Relaxed crystal structures

In2SeS (R3m), relaxed in HSE06:
{"group": "R3m", "cell": {"a": 3.964, "c": 26.983}, "sites": [["In", "3a", 0, 0, 0], ["In", "3a", 0, 0, 0.1038], ["Se", "3a", 0, 0, 0.8183], ["S", "3a", 0, 0, 0.6256]]}

Cu2SiSe2S (Cc), relaxed in HSE06:
{"group": "Cc", "cell": {"a": 6.588, "b": 11.68, "c": 6.476, "beta": 107.74}, "sites": [["Si", "4a", 0, 0.0801, 0], ["Cu", "4a", -0.0016, 0.4107, -0.0117], ["Cu", "4a", -0.0287, 0.7669, -0.0135], ["Se", "4a", 0.3558, 0.085, 0.0943], ["S", "4a", 0.3717, 0.4301, 0.1338], ["Se", "4a", 0.3592, 0.7375, 0.0977]]}

Cu2SiSe2S (Cc), relaxed in HSE06:
{"group": "Cc", "cell": {"a": 6.577, "b": 11.641, "c": 6.598, "beta": 108.06}, "sites": [["Si", "4a", 0, 0.0841, 0], ["Cu", "4a", -0.0521, 0.4202, -0.0411], ["Cu", "4a", -0.0311, 0.744, -0.0179], ["S", "4a", 0.3361, 0.0819, 0.092], ["Se", "4a", 0.3568, 0.423, 0.1225], ["Se", "4a", 0.3567, 0.7411, 0.0981]]}
